Relaxed crystal structures

Ru3Ge4As3 (Im-3m), relaxed in r2SCAN+rVV10:
{"group": "Im-3m", "cell": {"a": 8.644}, "sites": [["Ru", "12e", 0.3459, 0, 0], ["As", "12d", 0.25, 0, 0.5], ["Ge", "16f", 0.1648, 0.1648, 0.1648]]}

Re3GeAs6 (I4/mmm), relaxed in r2SCAN+rVV10:
{"group": "I4/mmm", "cell": {"a": 8.679, "c": 8.841}, "sites": [["Re", "8i", 0.3371, 0, 0], ["Re", "4e", 0, 0, 0.341], ["Ge", "4d", 0, 0.5, 0.25], ["As", "8j", 0.2476, 0.5, 0], ["As", "16m", 0.1659, 0.1659, 0.1662]]}

Tc3GeAs6 (R-3m), relaxed in r2SCAN+rVV10:
{"group": "R-3m", "cell": {"a": 12.32, "c": 7.528}, "sites": [["Tc", "18h", 0.1149, 0.8851, 0.7238], ["Ge", "6c", 0, 0, 0.1661], ["As", "18f", 0.2481, 0, 0], ["As", "18h", 0.109, 0.891, 0.3869]]}

Os3Ge4As3 (Im-3m), relaxed in r2SCAN:
{"group": "Im-3m", "cell": {"a": 8.711}, "sites": [["Os", "12e", 0.3447, 0, 0], ["As", "12d", 0.25, 0, 0.5], ["Ge", "16f", 0.1649, 0.1649, 0.1649]]}

Mo2OsAs7 (I4/mmm), relaxed in r2SCAN+rVV10:
{"group": "I4/mmm", "cell": {"a": 8.742, "c": 8.895}, "sites": [["Mo", "8i", 0.3385, 0, 0], ["Os", "4e", 0, 0, 0.3432], ["As", "4d", 0, 0.5, 0.25], ["As", "8j", 0.2503, 0.5, 0], ["As", "16m", 0.1655, 0.1655, 0.1661]]}

MoRe2As7 (I4/mmm), relaxed in r2SCAN+rVV10:
{"group": "I4/mmm", "cell": {"a": 8.797, "c": 8.718}, "sites": [["Re", "8i", 0.3406, 0, 0], ["Mo", "4e", 0, 0, 0.3387], ["As", "4d", 0, 0.5, 0.25], ["As", "8j", 0.2483, 0.5, 0], ["As", "16m", 0.1659, 0.1659, 0.1656]]}

MoRe2As7 (Fmm2), relaxed in r2SCAN+rVV10:
{"group": "Fmm2", "cell": {"a": 8.796, "b": 12.384, "c": 12.387}, "sites": [["Mo", "8c", 0, 0.1705, 0.1695], ["Re", "8c", 0, 0.1688, 0.83], ["Re", "8d", 0.3407, 0, -0.0012], ["As", "8b", 0.25, 0.25, 0.2483], ["As", "8c", 0, 0.1242, 0.374], ["As", "8c", 0, 0.1252, 0.6233], ["As", "8d", 0.1662, 0, 0.1642], ["As", "8d", 0.1659, 0, 0.8328], ["As", "16e", 0.166, 0.1657, -0.0014]]}

MoRe2As7 (Cmce), relaxed in r2SCAN+rVV10:
{"group": "Cmce", "cell": {"a": 8.794, "b": 12.385, "c": 12.388}, "sites": [["Mo", "8f", 0, 0.1697, 0.1703], ["Re", "8f", 0, 0.1698, 0.8308], ["Re", "8d", 0.3406, 0, 0], ["As", "8e", 0.25, 0.2482, 0.25], ["As", "8f", 0, 0.1237, 0.375], ["As", "8f", 0, 0.1256, 0.6243], ["As", "16g", 0.1661, -0.0013, 0.1657], ["As", "16g", 0.1659, 0.1657, -0.0002]]}
